Relaxed structures: Sb(0001) on SnO2(110) (rutile structure)

The metal film is strained to fit the substrate, and the learned potential PET-MAD placed it. DFT then relaxed the substrate's upper half and the film's two nearest planes, with the rest of the film rigid.

The substrate's slab alone (72 O and 36 Sn atoms), relaxed in r2SCAN+rVV10:
108
Lattice="-6.7118 3.1974 0 -6.7118 -15.9872 0 0 0 31.799" pbc="T T F"
O -10.069 -12.79 5.5
O -10.069 -9.592 5.5
O -10.069 -6.395 5.5
O -3.357 -6.395 5.5
O -3.357 -3.197 5.5
O -3.357 0 5.5
O -7.956 -14.389 6.657
O -12.18 -11.191 6.657
Sn -10.068 -11.191 6.673
O -7.956 -11.191 6.657
O -5.468 -11.191 6.657
Sn -10.068 -7.994 6.673
O -7.956 -7.994 6.657
O -5.468 -7.994 6.657
Sn -3.356 -7.994 6.673
O -7.956 -4.796 6.657
O -5.468 -4.796 6.657
Sn -3.356 -4.796 6.673
O -7.956 -1.599 6.657
O -5.468 -1.599 6.657
Sn -3.356 -1.599 6.673
O -1.244 -1.599 6.657
O -5.468 1.599 6.657
Sn -3.356 1.599 6.673
Sn -6.712 -12.79 6.886
Sn -6.712 -9.592 6.886
Sn -6.712 -6.395 6.886
Sn -6.712 -3.198 6.886
Sn -6.712 0 6.886
Sn 0 0 6.886
O -10.067 -12.79 8.12
O -10.067 -9.592 8.12
O -10.067 -6.395 8.12
O -3.355 -6.395 8.12
O -3.355 -3.198 8.12
O -3.355 0 8.12
O -6.712 -12.79 8.879
O -6.712 -9.592 8.879
O -6.712 -6.395 8.879
O -6.712 -3.197 8.879
O -6.712 0 8.879
O 0 0 8.879
O -8.764 -14.389 10.178
Sn -6.712 -14.389 10.178
Sn -10.068 -12.79 10.178
O -11.371 -11.191 10.178
O -8.764 -11.191 10.178
Sn -6.712 -11.191 10.178
Sn -10.068 -9.592 10.178
O -11.371 -7.994 10.178
O -8.764 -7.994 10.178
Sn -6.712 -7.994 10.178
O -4.66 -7.994 10.178
Sn -10.068 -6.395 10.178
Sn -3.356 -6.395 10.178
O -8.764 -4.796 10.178
Sn -6.712 -4.796 10.178
O -4.66 -4.796 10.178
O -2.052 -4.796 10.178
Sn -3.356 -3.197 10.178
Sn -6.712 -1.599 10.178
O -4.66 -1.599 10.178
O -2.052 -1.599 10.178
Sn -3.356 0 10.178
Sn -6.712 1.599 10.178
O -4.659 1.599 10.178
O -6.712 -12.79 11.476
O -6.712 -9.592 11.476
O -6.712 -6.395 11.476
O -6.712 -3.197 11.476
O -6.712 0 11.476
O 0 0 11.476
O -10.069 -12.79 12.235
O -10.069 -9.592 12.235
O -10.069 -6.395 12.235
O -3.357 -6.395 12.235
O -3.357 -3.198 12.235
O -3.357 0 12.235
Sn -6.713 -12.79 13.468
Sn -6.713 -9.592 13.468
Sn -6.713 -6.395 13.468
Sn -6.713 -3.197 13.468
Sn -6.713 0 13.468
Sn -0.001 0 13.468
O -7.957 -14.389 13.697
O -12.181 -11.191 13.698
Sn -10.069 -11.191 13.682
O -7.957 -11.191 13.697
O -5.469 -11.191 13.698
Sn -10.069 -7.994 13.682
O -7.957 -7.994 13.697
O -5.469 -7.994 13.698
Sn -3.357 -7.994 13.682
O -7.957 -4.796 13.697
O -5.469 -4.796 13.698
Sn -3.357 -4.796 13.682
O -7.957 -1.599 13.697
O -5.469 -1.599 13.698
Sn -3.357 -1.599 13.682
O -1.246 -1.599 13.697
O -5.469 1.599 13.698
Sn -3.357 1.599 13.682
O -10.068 -12.79 14.854
O -10.068 -9.592 14.854
O -10.068 -6.395 14.854
O -3.357 -6.395 14.854
O -3.357 -3.197 14.854
O -3.357 0 14.854

The strained film alone (48 Sb atoms), relaxed in r2SCAN+rVV10:
48
Lattice="-6.7118 3.1974 0 -6.7118 -15.9872 0 0 0 31.799" pbc="T T F"
Sb -12.655 -11.529 16.942
Sb -8.46 -11.129 16.942
Sb -10.977 -7.532 16.942
Sb -6.782 -7.133 16.942
Sb -9.299 -3.535 16.942
Sb -5.104 -3.136 16.942
Sb -7.621 0.461 16.942
Sb -3.426 0.861 16.942
Sb -10.427 -12.617 18.462
Sb -6.232 -12.217 18.462
Sb -8.749 -8.62 18.462
Sb -4.555 -8.22 18.462
Sb -7.072 -4.623 18.462
Sb -2.877 -4.223 18.462
Sb -5.393 -0.626 18.462
Sb -1.199 -0.226 18.462
Sb -8.204 -13.793 20.815
Sb -10.721 -10.196 20.815
Sb -6.527 -9.796 20.815
Sb -9.043 -6.199 20.815
Sb -4.849 -5.799 20.815
Sb -7.365 -2.202 20.815
Sb -3.171 -1.803 20.815
Sb -5.688 1.795 20.815
Sb -12.679 -11.661 22.325
Sb -8.484 -11.262 22.325
Sb -11.001 -7.664 22.325
Sb -6.806 -7.265 22.325
Sb -9.323 -3.668 22.325
Sb -5.128 -3.268 22.325
Sb -7.645 0.329 22.325
Sb -3.45 0.729 22.325
Sb -10.442 -12.727 24.596
Sb -6.247 -12.327 24.596
Sb -8.764 -8.73 24.596
Sb -4.569 -8.331 24.596
Sb -7.086 -4.734 24.596
Sb -2.891 -4.334 24.596
Sb -5.408 -0.737 24.596
Sb -1.213 -0.337 24.596
Sb -8.204 -13.793 26.107
Sb -10.721 -10.196 26.107
Sb -6.527 -9.796 26.107
Sb -9.043 -6.199 26.107
Sb -4.849 -5.799 26.107
Sb -7.365 -2.202 26.107
Sb -3.171 -1.803 26.107
Sb -5.688 1.795 26.107
